Relaxed structures: monolayer ZrNCl on Ir(111)

The learned potential PET-MAD placed the sheet on the contact. DFT then relaxed the sheet and the contact's outer planes.

The sheet on a slab of the contact (Cl8Ir28N8Zr8), relaxed in r2SCAN+rVV10:
52
Lattice="7.2073 0 0 -3.6036 6.2417 0 0 0 30.1023" pbc="T T F"
Ir 0 0 7.003
Ir 2.574 0.892 7.003
Ir 5.148 1.783 7.003
Ir 0.515 2.675 7.003
Ir 3.089 3.567 7.003
Ir -1.544 4.458 7.003
Ir 1.03 5.35 7.003
Ir 5.663 0.297 9.166
Ir 1.03 1.189 9.166
Ir 3.604 2.081 9.166
Ir -1.03 2.972 9.166
Ir 1.544 3.864 9.166
Ir 4.118 4.756 9.166
Ir -0.515 5.647 9.166
Ir 4.118 0.594 11.347
Ir -0.515 1.486 11.347
Ir 2.059 2.378 11.347
Ir 4.633 3.27 11.347
Ir 0 4.161 11.347
Ir 2.574 5.053 11.347
Ir -2.059 5.944 11.347
Ir 0.001 0 13.509
Ir 2.574 0.89 13.514
Ir 5.149 1.784 13.52
Ir 0.514 2.675 13.508
Ir 3.088 3.566 13.513
Ir -1.545 4.46 13.51
Ir 1.032 5.35 13.51
Cl 1.763 1.387 16.866
Cl 5.36 1.397 16.858
Cl -0.041 4.514 16.869
Cl 3.558 4.507 16.867
Zr -0.042 0.35 18.669
Zr 3.56 0.35 18.669
Zr -1.845 3.471 18.669
Zr 1.76 3.472 18.669
N -0.042 2.43 19.121
N 3.561 2.431 19.123
N -1.846 5.551 19.122
N 1.759 5.554 19.121
N -0.043 0.35 20.836
N 3.56 0.35 20.837
N -1.844 3.47 20.836
N 1.759 3.472 20.836
Zr -0.043 2.431 21.29
Zr 3.561 2.431 21.29
Zr -1.845 5.551 21.291
Zr 1.759 5.553 21.29
Cl 1.759 1.391 23.094
Cl 5.363 1.39 23.094
Cl -0.043 4.511 23.094
Cl 3.561 4.511 23.094

The sheet on a slab of the contact (Cl8Ir35N8Zr8), relaxed in r2SCAN+rVV10:
59
Lattice="7.2073 0 0 -3.6036 6.2417 0 0 0 32.3622" pbc="T T F"
Ir 4.118 0.594 7.026
Ir -0.515 1.486 7.026
Ir 2.059 2.378 7.026
Ir 4.633 3.27 7.026
Ir 0 4.161 7.026
Ir 2.574 5.053 7.026
Ir -2.059 5.944 7.026
Ir 0 0 9.188
Ir 2.574 0.892 9.188
Ir 5.148 1.783 9.188
Ir 0.515 2.675 9.188
Ir 3.089 3.567 9.188
Ir -1.544 4.458 9.188
Ir 1.03 5.35 9.188
Ir 5.663 0.297 11.392
Ir 1.03 1.189 11.392
Ir 3.604 2.081 11.392
Ir -1.03 2.972 11.392
Ir 1.544 3.864 11.392
Ir 4.118 4.756 11.392
Ir -0.515 5.647 11.392
Ir 4.118 0.594 13.593
Ir -0.515 1.486 13.593
Ir 2.059 2.378 13.593
Ir 4.633 3.27 13.593
Ir 0 4.161 13.593
Ir 2.574 5.053 13.593
Ir -2.059 5.944 13.593
Ir 0.001 0 15.755
Ir 2.574 0.89 15.76
Ir 5.149 1.784 15.764
Ir 0.514 2.675 15.754
Ir 3.087 3.566 15.759
Ir -1.546 4.46 15.755
Ir 1.032 5.35 15.756
Cl 1.766 1.388 19.103
Cl 5.362 1.398 19.096
Cl -0.039 4.515 19.105
Cl 3.561 4.507 19.104
Zr -0.04 0.351 20.907
Zr 3.563 0.351 20.907
Zr -1.842 3.471 20.907
Zr 1.762 3.472 20.907
N -0.04 2.43 21.358
N 3.564 2.431 21.361
N -1.843 5.552 21.36
N 1.762 5.554 21.359
N -0.04 0.351 23.074
N 3.563 0.35 23.074
N -1.841 3.471 23.074
N 1.762 3.473 23.073
Zr -0.04 2.431 23.528
Zr 3.564 2.431 23.528
Zr -1.842 5.552 23.528
Zr 1.762 5.553 23.528
Cl 1.761 1.392 25.331
Cl 5.365 1.391 25.331
Cl -0.04 4.512 25.332
Cl 3.563 4.512 25.331
